Relaxed structures from a DFT study of interstitial O near the interface of amorphous SiO2 on amorphous InGaZnO4

They can include metastable forms and reference structures, such as a clean host or a free molecule. Learned potentials proposed many of the starting structures, and made any amorphous part.

A periodic cell (Ga20In20O151Si35Zn20), relaxed in r2SCAN:
246
Lattice="11 0 0 0 11 0 0 0 26.3236" pbc="T T T"
Si 9.347 10.069 0.121
O 7.657 9.952 0.2
O 6.777 1.875 0.396
O 2.418 2.206 0.442
O 9.801 0.533 0.484
O 4.718 3.773 0.472
Zn 8.904 2.156 0.621
Zn 0.521 5.667 0.599
O 1.576 7.416 0.56
Ga 6.301 0.149 0.702
O 2.198 10.468 0.76
O 1.75 3.447 0.889
In 5.451 5.733 0.917
O 9.614 6.008 0.968
O 6.716 7.397 1.153
O 10.028 9.003 1.169
In 8.692 7.516 1.942
Ga 0.876 8.652 1.944
In 1.897 0.991 2.183
O 9.05 3.251 2.201
Zn 2.846 4.147 2.328
O 0.935 4.957 2.468
O 6.02 10.786 2.465
O 4.324 5.434 2.713
Zn 4.584 9.389 2.705
Ga 10.667 3.664 2.93
O 2.663 8.459 2.858
O 0.727 10.265 3.111
O 5.995 2.858 3.167
O 10.851 7.523 3.161
O 0.444 2.032 3.284
O 3.491 10.94 3.343
O 3.11 2.548 3.452
Zn 7.855 2.498 3.47
O 8.116 8.548 3.684
Ga 5.567 4.518 3.816
Zn 3.638 7.013 3.773
Zn 7.377 10.3 3.833
In 5.024 1.219 3.998
O 7.016 5.64 3.961
Zn 0.653 5.992 4.149
O 8.543 0.827 4.223
Ga 2.213 9.858 4.165
O 5.109 8.242 4.262
In 10.631 0.642 4.641
O 10.277 4.487 4.614
Zn 6.803 7.418 4.88
In 9.877 8.256 4.854
O 2.417 6.155 4.98
Ga 2.551 2.215 5.192
O 6.151 10.899 5.267
O 1.73 0.574 5.394
O 4.75 4.577 5.465
In 8.343 4.943 5.471
O 7.252 3.137 5.59
O 2.63 9.024 5.717
O 10.595 9.884 5.796
O 4.254 1.89 5.92
O 8.575 6.977 5.911
Zn 5.021 9.331 5.973
O 0.182 7.014 6.097
O 10.084 1.841 6.329
O 1.855 3.566 6.289
Ga 3.152 4.987 6.314
In 7.902 1.227 6.354
Zn 10.842 3.635 6.398
Ga 1.898 7.536 6.538
Ga 5.617 3.49 6.745
O 6.192 7.939 6.946
O 9.428 4.783 7.349
In 1.965 10.492 7.254
O 3.016 6.394 7.476
Ga 9.99 6.636 7.52
O 8.151 10.485 7.452
O 6.12 1.813 7.626
O 4.231 10.139 7.579
Ga 4.49 0.957 7.671
O 6.589 4.907 7.652
Zn 10.02 9.851 7.67
O 3.994 3.9 7.912
Ga 7.504 8.815 7.893
O 2.726 1.264 8.191
O 1.557 8.62 8.184
O 9.213 8.136 8.309
Zn 10.33 1.653 8.372
Ga 2.376 3.033 8.45
Zn 5.643 6.599 8.366
O 0.309 0.003 8.495
O 8.47 2.22 8.467
Ga 7.942 4.028 8.63
O 0.534 3.256 8.732
O 0.352 6.162 8.78
Ga 6.803 1.463 9.418
In 2.274 6.962 9.42
O 4.343 7.623 9.502
O 6.83 9.086 9.603
O 5.01 0.71 9.698
Ga 10.757 4.68 9.657
In 4.748 9.605 9.745
O 6.601 3.296 9.933
Zn 4.817 4.098 9.851
O 8.928 4.887 9.962
Zn 0.916 9.648 9.996
O 3.103 3.031 10.245
O 6.274 6.098 10.427
O 3.472 5.552 10.588
O 2.831 10.111 10.743
O 7.655 0.688 10.853
In 8.348 9.62 10.908
O 10.299 10.318 10.869
In 3.133 1.12 10.976
O 1.374 8.001 11.095
Ga 7.912 5.843 11.236
O 0.526 4.97 11.318
Ga 4.772 6.727 11.321
O 9.756 2.504 11.417
Zn 2.35 4.264 11.536
O 8.952 7.3 11.666
Ga 10.565 0.886 11.834
In 7.727 2.65 11.819
O 1.262 1.594 11.964
O 4.758 8.499 12.038
O 5.698 2.5 12.352
In 0.13 6.904 12.351
Zn 10.559 3.829 12.601
O 7.596 4.634 12.594
In 2.694 8.93 12.728
O 7.575 9.476 12.84
O 3.594 1.098 13.055
O 4.568 5.717 13.074
O 9.92 0.055 13.422
O 2.184 6.863 13.389
Si 5.097 1.526 13.537
O 2.451 4.166 13.464
Ga 5.755 9.19 13.523
O 10.221 5.493 13.63
Zn 8.51 7.894 13.555
O 5.924 0.127 13.66
Zn 7.904 0.202 13.747
O 10.405 8.389 13.701
O 1.367 10.164 13.753
In 5.946 4.212 13.901
Si 3.115 5.622 13.894
In 1.893 2.026 13.988
O 8.209 2.101 14.014
O 10.851 2.688 14.137
Si 10.835 9.886 14.147
O 6.636 7.734 14.384
O 4.078 9.205 14.504
O 5.082 2.524 14.783
Si 9.462 2.55 14.974
Si 9.759 5.452 15.18
O 8.655 6.647 15.404
O 9.09 4.029 15.538
O 6.361 5.285 15.542
O 3.434 5.648 15.48
Si 7 6.721 15.615
O 10.386 10.028 15.715
O 2.098 2.015 15.967
O 0.053 5.692 16.102
Si 4.057 9.68 16.072
O 9.725 1.551 16.214
O 5.391 10.57 16.273
O 7.907 10.759 16.446
O 2.748 10.514 16.489
Si 9.511 0.01 16.651
Si 3.606 5.115 17.006
O 6.655 7.41 17.031
Si 2.474 0.997 17.128
O 4.401 3.733 17.054
O 4.214 8.443 17.086
Si 6.523 0.174 17.229
O 6.322 1.774 17.369
O 2.105 4.956 17.617
Si 0.595 5.53 17.604
Si 4.974 2.516 17.918
Si 5.266 7.497 17.865
O 3.798 1.408 17.991
O 4.47 6.102 17.965
O 1.279 0.914 18.215
O 0.584 7.026 18.236
O 9.919 10.774 18.188
O 10.607 4.569 18.46
O 6.496 10.53 18.716
Si 10.928 0.717 19.047
O 10.103 2.091 19.275
O 5.745 8.076 19.31
O 5.376 3.076 19.392
O 2.622 8.14 19.561
Si 10.374 3.604 19.736
Si 1.177 7.412 19.675
Si 5.894 9.601 19.887
O 4.371 9.979 20.314
O 3.163 4.025 20.435
O 0.278 0.05 20.469
O 1.378 6.052 20.51
O 0.187 8.417 20.465
Si 4.747 3.847 20.647
O 0.693 3.546 20.658
O 9.15 4.154 20.665
O 5.323 5.356 20.829
Si 3.357 8.838 20.834
Si 1.811 4.611 21.065
O 6.755 9.739 21.239
Si 0.63 9.731 21.319
O 4.081 7.658 21.698
O 2.206 9.588 21.686
O 5.01 3.002 22
Si 5.063 6.414 22.025
Si 8.854 3.964 22.244
O 6.524 6.972 22.384
O 7.592 2.993 22.457
O 1.944 4.8 22.66
O 10.868 9.8 22.721
O 6.104 0.801 22.83
Si 6.789 10.334 22.767
O 8.948 8.02 22.858
Si 6.167 2.401 22.952
O 10.188 3.42 22.967
O 8.549 5.389 23.015
O 8.372 10.59 23.069
Si 7.88 6.874 23.216
O 4.428 5.573 23.287
Si 9.47 9.466 23.413
Si 3.001 5.015 23.85
O 6.152 9.336 23.844
O 5.89 2.858 24.48
Si 10.62 3.411 24.534
O 3.108 3.535 24.541
O 0.801 2.307 24.678
O 2.47 6.192 24.838
O 7.599 6.9 24.821
O 3.031 0.746 24.867
O 9.725 9.44 24.999
Si 2.353 2.217 25.101
O 10.949 4.904 25.126
O 2.854 8.972 25.077
O 9.218 3.111 25.317
In 8.781 5.252 25.603
In 6.237 8.421 25.661
Si 2.796 7.487 25.771
Si 3.202 10.397 25.819
Si 6.034 3.204 26.054
O 6.995 4.513 26.309
O 4.353 7.27 26.267
O 4.807 10.271 26.3

A periodic cell (Ga20In20O151Si35Zn20), relaxed in r2SCAN:
246
Lattice="11 0 0 0 11 0 0 0 26.3236" pbc="T T T"
O 6.965 4.512 0.086
Si 9.3 10.072 0.119
O 7.614 9.925 0.21
O 4.761 10.164 0.203
O 6.679 1.869 0.335
O 9.679 0.549 0.491
Zn 8.856 2.198 0.484
O 4.669 3.842 0.462
Zn 0.498 5.707 0.504
O 1.581 7.418 0.551
Ga 6.295 0.142 0.747
O 2.091 10.358 0.827
O 2.63 2.357 0.892
In 5.468 5.777 0.974
O 9.624 6.024 0.951
O 6.732 7.423 1.146
O 10.04 9.033 1.155
In 8.72 7.547 1.923
Ga 0.962 8.707 1.889
O 9.082 3.225 2.11
Zn 3.064 3.881 2.1
O 1.105 4.671 2.137
In 1.961 0.94 2.267
O 6.105 10.816 2.523
O 4.36 5.37 2.717
Zn 4.676 9.371 2.689
Ga 10.72 3.573 2.827
O 2.757 8.423 2.838
O 10.974 7.452 3.075
O 6.045 2.826 3.161
O 0.778 10.202 3.175
O 0.465 1.97 3.284
Zn 7.907 2.434 3.386
O 3.558 10.897 3.364
O 3.186 2.529 3.552
O 8.207 8.538 3.681
Ga 5.623 4.484 3.828
Zn 3.718 6.975 3.774
O 7.071 5.617 3.914
Zn 0.836 5.88 3.871
Zn 7.454 10.281 3.878
In 5.074 1.202 4.045
O 8.599 0.831 4.237
Ga 2.297 9.78 4.167
O 5.187 8.212 4.254
O 10.408 4.492 4.471
In 10.686 0.598 4.673
In 10.004 8.165 4.799
O 2.448 6.093 4.918
Zn 6.882 7.392 4.883
Ga 2.616 2.187 5.264
O 6.214 10.874 5.299
O 1.787 0.547 5.426
In 8.45 4.909 5.377
O 4.817 4.574 5.479
O 7.306 3.147 5.597
O 2.709 8.98 5.728
O 10.599 9.829 5.777
O 8.641 6.93 5.853
O 4.321 1.869 5.973
Zn 5.08 9.305 5.984
O 0.234 6.981 6.101
O 10.151 1.859 6.314
O 1.91 3.552 6.331
Zn 10.916 3.649 6.33
Ga 3.199 4.975 6.291
In 7.961 1.237 6.364
Ga 1.923 7.515 6.537
Ga 5.681 3.499 6.773
O 6.261 7.93 6.943
O 9.499 4.753 7.286
In 2.055 10.476 7.276
O 3.058 6.382 7.446
Ga 10.036 6.609 7.503
O 8.209 10.506 7.495
O 6.195 1.815 7.647
O 4.29 10.132 7.593
Ga 4.565 0.951 7.715
O 6.641 4.907 7.684
Zn 10.079 9.821 7.656
O 4.056 3.902 7.927
Ga 7.555 8.828 7.892
O 2.795 1.259 8.236
O 1.603 8.606 8.182
Zn 10.414 1.656 8.348
O 9.252 8.11 8.28
Zn 5.705 6.599 8.376
O 8.548 2.213 8.471
Ga 2.442 3.036 8.472
O 0.367 10.989 8.466
Ga 8.009 4.016 8.613
O 0.604 3.236 8.779
O 0.399 6.145 8.774
Ga 6.891 1.446 9.431
In 2.317 6.953 9.409
O 4.386 7.619 9.494
O 6.879 9.067 9.607
O 5.088 0.694 9.713
Ga 10.813 4.667 9.667
In 4.8 9.594 9.771
O 6.676 3.283 9.941
Zn 4.893 4.105 9.858
O 8.978 4.915 9.928
Zn 0.962 9.645 9.986
O 3.182 3.038 10.268
O 6.29 6.075 10.432
O 3.498 5.56 10.591
O 2.874 10.113 10.748
O 10.341 10.322 10.837
O 7.722 0.68 10.89
In 8.402 9.59 10.909
In 3.177 1.121 10.971
O 1.413 8.004 11.089
Ga 7.946 5.846 11.216
O 0.572 4.974 11.327
Ga 4.795 6.726 11.328
O 9.793 2.531 11.405
Zn 2.399 4.263 11.545
O 8.974 7.312 11.648
Ga 10.591 0.9 11.791
In 7.763 2.675 11.82
O 1.294 1.593 11.948
O 4.781 8.498 12.047
In 0.162 6.908 12.338
O 5.733 2.511 12.361
Zn 10.605 3.833 12.606
O 7.623 4.658 12.593
In 2.712 8.939 12.737
O 7.589 9.462 12.827
O 3.625 1.108 13.058
O 4.589 5.72 13.081
O 9.939 0.066 13.375
O 2.206 6.871 13.393
Si 5.128 1.537 13.544
O 2.472 4.171 13.476
Ga 5.773 9.197 13.536
Zn 7.925 0.222 13.645
O 10.225 5.503 13.608
Zn 8.525 7.887 13.555
O 5.949 0.131 13.657
O 10.421 8.397 13.668
O 1.376 10.174 13.765
In 5.976 4.222 13.908
Si 3.135 5.629 13.9
In 1.91 2.011 13.977
O 8.231 2.111 13.997
O 10.874 2.685 14.138
Si 10.833 9.896 14.124
O 6.652 7.755 14.414
O 4.093 9.216 14.519
O 5.119 2.532 14.793
Si 9.479 2.549 14.967
Si 9.776 5.461 15.16
O 8.671 6.653 15.4
O 9.116 4.034 15.526
O 3.454 5.671 15.487
O 6.377 5.299 15.553
Si 7.019 6.734 15.635
O 10.321 10.022 15.674
O 2.109 2.005 15.957
O 0.082 5.719 16.061
Si 4.062 9.695 16.088
O 9.714 1.541 16.203
O 5.365 10.629 16.286
O 2.735 10.5 16.509
O 7.872 10.774 16.518
Si 9.48 0.002 16.645
Si 3.613 5.144 17.015
Si 2.463 0.993 17.129
O 4.376 3.745 17.066
O 6.686 7.411 17.063
O 4.253 8.468 17.111
Si 6.487 0.203 17.277
O 6.3 1.804 17.442
O 2.109 5.023 17.625
Si 0.58 5.535 17.576
Si 5.293 7.508 17.891
O 3.773 1.413 18.006
Si 4.934 2.537 17.953
O 4.493 6.115 17.977
O 1.261 0.934 18.206
O 9.936 10.736 18.163
O 0.471 6.995 18.273
O 10.6 4.511 18.356
O 6.404 10.544 18.759
Si 10.905 0.715 19.02
O 10.044 2.068 19.217
O 5.271 3.109 19.44
O 5.742 8.075 19.352
Si 10.296 3.592 19.645
O 2.498 8.104 19.576
Si 1.039 7.406 19.714
Si 5.815 9.607 19.93
O 4.271 9.921 20.33
O 3.049 4.151 20.416
O 0.244 0.084 20.459
O 8.998 4.163 20.455
O 0.059 8.456 20.456
O 0.577 3.563 20.628
O 1.192 6.086 20.629
Si 4.614 3.882 20.676
Si 3.234 8.801 20.847
O 5.274 5.352 20.919
Si 1.674 4.625 21.096
Si 0.532 9.757 21.314
O 6.643 9.805 21.299
O 3.894 7.599 21.727
O 2.097 9.571 21.699
O 4.776 3.005 22.031
Si 8.631 4.072 22.024
Si 4.914 6.403 22.096
O 7.368 3.115 22.294
O 6.298 7.098 22.508
O 1.839 4.688 22.704
O 8.37 5.52 22.718
O 10.749 9.852 22.701
O 9.953 3.556 22.781
O 8.775 8.127 22.827
Si 6.688 10.422 22.817
O 6.001 0.887 22.871
Si 6.014 2.487 22.93
O 8.271 10.687 23.119
Si 7.747 6.94 23.158
O 4.288 5.52 23.334
Si 9.359 9.537 23.408
Si 2.867 4.955 23.909
O 6.047 9.463 23.929
O 0.395 2.175 24.228
Si 10.36 3.454 24.332
O 5.824 3.005 24.458
O 2.914 3.544 24.741
O 2.348 6.193 24.842
O 7.564 6.875 24.785
O 9.653 9.448 24.987
O 10.831 4.85 25.054
O 2.868 8.985 25.105
O 3.142 0.805 25.162
O 8.976 3.172 25.157
O 0.823 2.122 25.638
Si 2.475 2.243 25.61
In 8.702 5.288 25.632
In 6.204 8.421 25.662
Si 2.787 7.475 25.75
Si 3.19 10.357 25.952
Si 5.982 3.241 26.051
O 4.349 7.213 26.203

A periodic cell (Ga20In20O151Si35Zn20, charge +2), relaxed in r2SCAN:
246
Lattice="11 0 0 0 11 0 0 0 26.3236" pbc="T T T"
Si 9.342 10.085 0.11
O 4.762 10.313 0.077
Zn 0.345 6.012 0.21
O 7.649 9.97 0.185
O 6.74 1.884 0.389
O 9.793 0.555 0.469
O 1.542 7.524 0.476
Zn 8.833 2.138 0.595
O 4.683 3.724 0.567
Ga 6.303 0.153 0.738
O 2.189 2.547 0.75
O 9.495 6.122 0.814
O 2.11 10.455 0.813
In 5.436 5.818 0.875
O 6.625 7.513 1.145
O 10.02 9.04 1.192
O 0.571 4.605 1.737
In 8.611 7.589 1.873
Ga 0.915 8.696 1.918
Zn 3.293 3.758 1.967
In 1.857 1.014 2.184
O 8.874 3.204 2.21
O 6.085 10.794 2.509
O 1.68 4.903 2.552
O 4.446 5.419 2.68
Zn 4.652 9.366 2.684
O 2.719 8.436 2.826
Ga 10.482 3.548 2.924
O 10.973 7.425 3.101
O 5.954 2.834 3.191
O 0.742 10.232 3.163
O 0.398 2.027 3.312
O 3.524 10.904 3.311
Zn 7.785 2.404 3.538
O 3.136 2.47 3.453
Zn 3.705 6.97 3.696
O 8.174 8.53 3.684
Ga 5.643 4.53 3.819
Zn 7.407 10.266 3.886
In 5.025 1.172 4.03
O 7.096 5.641 3.969
Zn 0.791 5.953 4.147
Ga 2.275 9.818 4.136
O 8.575 0.788 4.29
O 5.165 8.222 4.258
O 10.376 4.526 4.517
In 10.671 0.602 4.684
In 9.978 8.203 4.777
Zn 6.86 7.411 4.903
O 2.516 6.187 4.994
Ga 2.585 2.229 5.206
O 6.173 10.874 5.305
O 1.764 0.589 5.412
O 4.814 4.577 5.466
In 8.411 4.936 5.456
O 7.316 3.124 5.584
O 2.698 9.039 5.716
O 10.614 9.831 5.797
O 4.285 1.892 5.946
O 8.662 6.971 5.9
Zn 5.033 9.3 5.979
O 0.263 6.986 6.068
O 10.135 1.855 6.346
O 1.904 3.594 6.288
Ga 3.227 4.999 6.325
In 7.939 1.212 6.39
Zn 10.912 3.644 6.389
Ga 1.97 7.538 6.517
Ga 5.665 3.483 6.743
O 6.246 7.93 6.944
O 9.496 4.765 7.314
In 2.029 10.5 7.253
O 3.096 6.418 7.479
Ga 10.036 6.64 7.484
O 8.194 10.493 7.514
O 6.168 1.816 7.641
O 4.273 10.137 7.596
Ga 4.538 0.955 7.689
O 6.637 4.895 7.652
Zn 10.064 9.818 7.662
O 4.041 3.914 7.917
Ga 7.544 8.811 7.912
O 2.774 1.267 8.236
O 1.583 8.63 8.17
Zn 5.644 6.597 8.346
O 9.253 8.119 8.315
Zn 10.383 1.66 8.37
O 0.344 0 8.489
O 8.522 2.214 8.49
Ga 2.429 3.048 8.465
Ga 7.978 4.02 8.63
O 0.583 3.256 8.746
O 0.395 6.159 8.751
Ga 6.852 1.448 9.44
In 2.294 6.973 9.408
O 4.367 7.63 9.506
Ga 10.786 4.692 9.642
O 6.866 9.066 9.624
O 5.068 0.699 9.717
In 4.786 9.602 9.77
Zn 4.873 4.13 9.859
O 8.953 4.92 9.937
O 6.651 3.279 9.952
Zn 0.938 9.646 9.971
O 3.164 3.05 10.257
O 6.247 6.047 10.421
O 3.458 5.574 10.586
O 2.841 10.114 10.731
O 10.323 10.329 10.831
O 7.705 0.682 10.902
In 3.141 1.124 10.941
In 8.393 9.556 10.931
O 1.366 8.023 11.079
Ga 7.909 5.859 11.208
O 0.53 4.985 11.314
Ga 4.765 6.735 11.32
O 9.785 2.529 11.397
Zn 2.362 4.272 11.526
O 8.924 7.332 11.661
Ga 10.581 0.9 11.804
In 7.763 2.684 11.831
O 1.275 1.608 11.938
O 4.764 8.51 12.036
O 5.725 2.516 12.369
In 0.149 6.914 12.356
Zn 10.588 3.848 12.604
O 7.611 4.665 12.589
In 2.692 8.954 12.728
O 7.578 9.473 12.867
O 3.604 1.095 13.028
O 4.556 5.722 13.068
O 9.898 0.057 13.367
O 2.182 6.878 13.375
Si 5.096 1.52 13.524
O 2.432 4.175 13.453
Ga 5.736 9.187 13.543
O 10.229 5.508 13.628
Zn 8.502 7.881 13.588
O 5.932 0.13 13.656
Zn 7.905 0.214 13.716
O 10.393 8.404 13.671
O 1.343 10.195 13.73
In 5.949 4.252 13.881
Si 3.101 5.628 13.894
In 1.894 2.024 13.967
O 8.201 2.105 13.999
O 10.839 2.68 14.114
Si 10.813 9.902 14.128
O 6.611 7.719 14.373
O 4.056 9.222 14.499
O 5.071 2.553 14.748
Si 9.454 2.556 14.966
Si 9.754 5.464 15.178
O 8.636 6.659 15.376
O 9.075 4.039 15.507
O 6.358 5.28 15.545
O 3.419 5.648 15.475
Si 6.981 6.723 15.624
O 10.334 10.044 15.679
O 2.123 2.027 15.94
O 0.023 5.707 16.121
Si 4.027 9.693 16.078
O 9.708 1.558 16.199
O 5.355 10.595 16.254
O 7.87 10.78 16.433
O 2.711 10.522 16.483
Si 9.474 0.018 16.643
O 4.381 3.736 17.048
Si 3.574 5.114 17.009
O 6.626 7.415 17.03
Si 2.447 1.007 17.126
O 4.193 8.454 17.082
Si 6.487 0.187 17.227
O 6.284 1.787 17.367
O 2.072 4.948 17.607
Si 0.563 5.528 17.628
Si 4.942 2.525 17.936
Si 5.235 7.503 17.873
O 3.764 1.414 17.994
O 4.439 6.108 17.958
O 1.222 0.962 18.171
O 9.892 10.775 18.17
O 0.56 7.015 18.27
O 10.566 4.566 18.471
O 6.448 10.532 18.704
Si 10.889 0.731 19.032
O 10.046 2.092 19.271
O 5.713 8.082 19.314
O 5.334 3.081 19.411
O 2.586 8.141 19.589
Si 10.307 3.603 19.746
Si 1.144 7.406 19.713
Si 5.856 9.61 19.889
O 4.337 9.983 20.328
O 0.267 0.056 20.437
O 3.075 3.986 20.375
O 0.149 8.417 20.489
Si 4.652 3.843 20.646
O 1.347 6.053 20.564
O 0.605 3.554 20.695
O 9.067 4.143 20.668
O 5.196 5.36 20.846
Si 3.312 8.856 20.858
Si 1.76 4.587 21.071
O 6.735 9.771 21.23
Si 0.589 9.749 21.317
O 4.022 7.681 21.74
O 2.159 9.611 21.703
O 4.887 3.015 22.018
Si 4.993 6.426 22.04
Si 8.77 3.959 22.245
O 6.478 6.977 22.322
O 7.471 3.049 22.492
O 1.956 4.71 22.668
O 10.795 9.851 22.701
O 6.037 0.826 22.818
Si 6.724 10.363 22.756
O 8.897 8.038 22.857
Si 6.053 2.42 22.956
O 10.082 3.354 22.972
O 8.495 5.4 23.03
O 8.293 10.598 23.135
Si 7.814 6.899 23.177
O 4.39 5.609 23.341
Si 9.421 9.484 23.415
O 6.03 9.37 23.807
Si 2.936 5.089 23.878
O 5.749 2.852 24.498
Si 10.554 3.442 24.52
O 2.341 6.378 24.701
O 0.757 2.413 24.828
O 2.984 3.754 24.817
O 7.482 6.934 24.78
O 10.83 4.999 24.959
O 9.718 9.427 25.001
O 3.006 0.966 25.146
O 2.855 9.124 25.067
Si 2.264 2.417 25.444
O 9.169 3.176 25.36
In 8.645 5.265 25.488
In 6.169 8.484 25.609
Si 2.765 7.609 25.675
Si 3.163 10.51 25.9
Si 5.966 3.185 26.055
O 4.303 7.289 26.174
O 6.867 4.545 26.259

A periodic cell (Ga20In20O151Si35Zn20, charge +2), relaxed in r2SCAN:
246
Lattice="11 0 0 0 11 0 0 0 26.3236" pbc="T T T"
Zn 0.51 5.976 0.14
Si 9.368 10.089 0.114
O 4.802 10.332 0.071
O 7.678 9.992 0.196
O 6.798 1.899 0.39
O 1.574 7.612 0.44
O 9.836 0.548 0.497
O 4.742 3.747 0.523
Zn 8.896 2.145 0.599
Ga 6.328 0.175 0.731
O 2.202 2.487 0.704
O 2.158 10.468 0.787
In 5.493 5.817 0.885
O 9.689 6.02 0.877
O 6.77 7.446 1.129
O 10.05 9.025 1.173
O 1.657 4.978 1.502
Zn 3.311 3.747 1.865
In 8.753 7.505 1.908
Ga 0.913 8.711 1.903
In 1.858 1.007 2.173
O 8.93 3.229 2.214
O 6.07 10.812 2.498
O 0.978 4.715 2.68
O 4.421 5.419 2.655
Zn 4.62 9.392 2.672
O 2.674 8.44 2.832
Ga 10.486 3.557 3.028
O 10.899 7.464 3.129
O 0.731 10.251 3.145
O 5.961 2.849 3.17
O 0.398 2.015 3.329
O 3.507 10.917 3.319
O 3.125 2.517 3.41
Zn 7.792 2.431 3.523
Zn 3.66 6.962 3.673
O 8.159 8.528 3.671
Ga 5.605 4.535 3.807
Zn 7.392 10.269 3.857
In 5.017 1.191 4.005
O 7.067 5.636 3.989
Ga 2.253 9.83 4.138
Zn 0.661 5.997 4.239
O 5.126 8.224 4.227
O 8.565 0.794 4.268
O 10.279 4.509 4.629
In 10.656 0.601 4.693
In 9.917 8.249 4.822
Zn 6.827 7.423 4.86
O 2.455 6.183 4.963
Ga 2.567 2.247 5.158
O 6.158 10.88 5.285
O 1.756 0.6 5.4
O 4.779 4.587 5.455
In 8.316 4.947 5.542
O 7.271 3.105 5.579
O 2.679 9.043 5.712
O 10.647 9.842 5.826
O 4.268 1.907 5.923
O 8.626 6.991 5.933
Zn 5.012 9.303 5.96
O 0.229 7.001 6.078
O 1.878 3.587 6.274
Ga 3.183 5.003 6.293
In 7.902 1.203 6.378
O 10.099 1.837 6.362
Zn 10.87 3.632 6.438
Ga 1.947 7.549 6.516
Ga 5.617 3.468 6.728
O 6.213 7.929 6.93
In 1.993 10.504 7.241
O 9.457 4.776 7.364
O 3.061 6.41 7.462
Ga 10.007 6.646 7.505
O 8.185 10.467 7.462
O 6.137 1.806 7.641
O 6.625 4.888 7.621
O 4.253 10.136 7.583
Ga 4.509 0.951 7.668
Zn 10.046 9.823 7.687
O 4.018 3.911 7.906
Ga 7.521 8.802 7.894
O 2.75 1.264 8.215
O 1.565 8.631 8.168
Zn 5.628 6.593 8.331
O 9.231 8.126 8.338
Zn 10.341 1.648 8.388
Ga 2.401 3.043 8.439
O 0.328 0.004 8.508
O 8.485 2.208 8.498
Ga 7.947 4.017 8.647
O 0.551 3.259 8.717
O 0.374 6.162 8.757
Ga 6.809 1.452 9.444
In 2.281 6.966 9.402
O 4.351 7.624 9.493
Ga 10.763 4.688 9.637
O 6.846 9.087 9.605
O 5.033 0.699 9.719
Zn 4.831 4.119 9.845
In 4.763 9.6 9.753
O 6.612 3.286 9.95
O 8.934 4.894 9.965
Zn 0.927 9.642 9.979
O 3.123 3.042 10.239
O 6.254 6.07 10.407
O 3.458 5.565 10.576
O 2.827 10.107 10.729
O 10.306 10.319 10.84
O 7.679 0.684 10.893
In 3.125 1.119 10.935
In 8.372 9.557 10.922
O 1.362 8.012 11.076
Ga 7.901 5.861 11.217
O 0.52 4.976 11.306
Ga 4.765 6.732 11.308
O 9.778 2.511 11.399
Zn 2.351 4.27 11.52
O 8.922 7.331 11.661
Ga 10.575 0.885 11.819
In 7.759 2.679 11.831
O 1.267 1.597 11.942
O 4.761 8.505 12.029
O 5.723 2.512 12.372
In 0.144 6.908 12.354
Zn 10.583 3.838 12.598
O 7.601 4.659 12.589
In 2.694 8.946 12.727
O 7.577 9.475 12.865
O 3.601 1.088 13.02
O 4.558 5.718 13.056
O 9.899 0.049 13.386
O 2.436 4.171 13.446
O 2.183 6.872 13.371
Si 5.092 1.512 13.521
Ga 5.739 9.179 13.534
O 10.231 5.498 13.623
Zn 8.506 7.884 13.584
O 5.93 0.126 13.659
Zn 7.904 0.208 13.745
O 10.397 8.396 13.679
O 1.348 10.185 13.729
In 5.944 4.247 13.881
Si 3.106 5.624 13.886
In 1.897 2.023 13.965
O 8.205 2.104 14.005
O 10.844 2.677 14.112
Si 10.82 9.892 14.138
O 6.618 7.707 14.361
O 4.068 9.213 14.499
O 5.061 2.548 14.744
Si 9.461 2.554 14.97
Si 9.765 5.461 15.178
O 8.646 6.655 15.373
O 9.09 4.036 15.515
O 6.368 5.273 15.543
O 3.44 5.64 15.465
Si 6.992 6.717 15.617
O 10.356 10.036 15.693
O 2.142 2.026 15.937
O 0.04 5.712 16.112
Si 4.045 9.686 16.077
O 9.726 1.554 16.199
O 5.376 10.584 16.257
O 7.89 10.779 16.427
O 2.732 10.521 16.477
Si 9.494 0.016 16.649
O 4.403 3.731 17.043
Si 3.597 5.111 17.001
O 6.641 7.416 17.018
Si 2.467 1.004 17.122
O 4.206 8.45 17.085
Si 6.507 0.181 17.228
O 6.301 1.781 17.367
O 2.095 4.95 17.597
Si 0.588 5.535 17.617
Si 4.96 2.524 17.937
Si 5.254 7.5 17.87
O 3.781 1.414 17.993
O 4.464 6.102 17.952
O 1.241 0.951 18.164
O 9.905 10.779 18.179
O 0.59 7.022 18.259
O 10.598 4.569 18.462
O 6.48 10.525 18.704
Si 10.913 0.732 19.035
O 10.083 2.099 19.268
O 5.741 8.075 19.309
O 5.35 3.085 19.41
O 2.619 8.129 19.587
Si 10.346 3.611 19.741
Si 1.167 7.415 19.705
Si 5.886 9.601 19.888
O 4.366 9.977 20.319
O 0.3 0.068 20.443
O 3.112 4.033 20.386
O 0.176 8.437 20.471
O 1.346 6.066 20.567
O 0.645 3.563 20.691
Si 4.686 3.853 20.653
O 9.101 4.152 20.65
O 5.264 5.356 20.863
Si 3.347 8.845 20.855
Si 1.785 4.611 21.078
O 6.756 9.754 21.233
Si 0.626 9.756 21.315
O 4.066 7.674 21.736
O 2.196 9.604 21.698
O 4.906 3.007 22.017
Si 5.042 6.426 22.053
Si 8.797 3.959 22.224
O 6.517 6.981 22.367
O 7.493 3.051 22.452
O 1.982 4.747 22.676
O 10.845 9.85 22.707
O 6.071 0.82 22.809
O 8.944 8.043 22.845
Si 6.767 10.359 22.756
Si 6.087 2.416 22.941
O 10.098 3.328 22.946
O 8.546 5.397 23.008
O 8.342 10.609 23.099
Si 7.879 6.891 23.183
O 4.425 5.609 23.348
Si 9.459 9.492 23.404
O 6.104 9.373 23.833
Si 2.974 5.087 23.887
O 5.813 2.853 24.485
Si 10.589 3.426 24.485
O 0.79 2.386 24.771
O 3.013 3.734 24.798
O 2.41 6.362 24.761
O 7.592 6.93 24.794
O 10.892 4.981 24.915
O 2.931 9.132 25.034
O 9.731 9.447 24.996
O 3.051 0.955 25.091
Si 2.29 2.388 25.395
O 9.224 3.175 25.358
In 8.742 5.277 25.541
In 6.271 8.473 25.631
Si 2.834 7.639 25.687
Si 3.213 10.517 25.876
Si 6.036 3.2 26.037
O 4.369 7.328 26.214
O 6.942 4.552 26.257
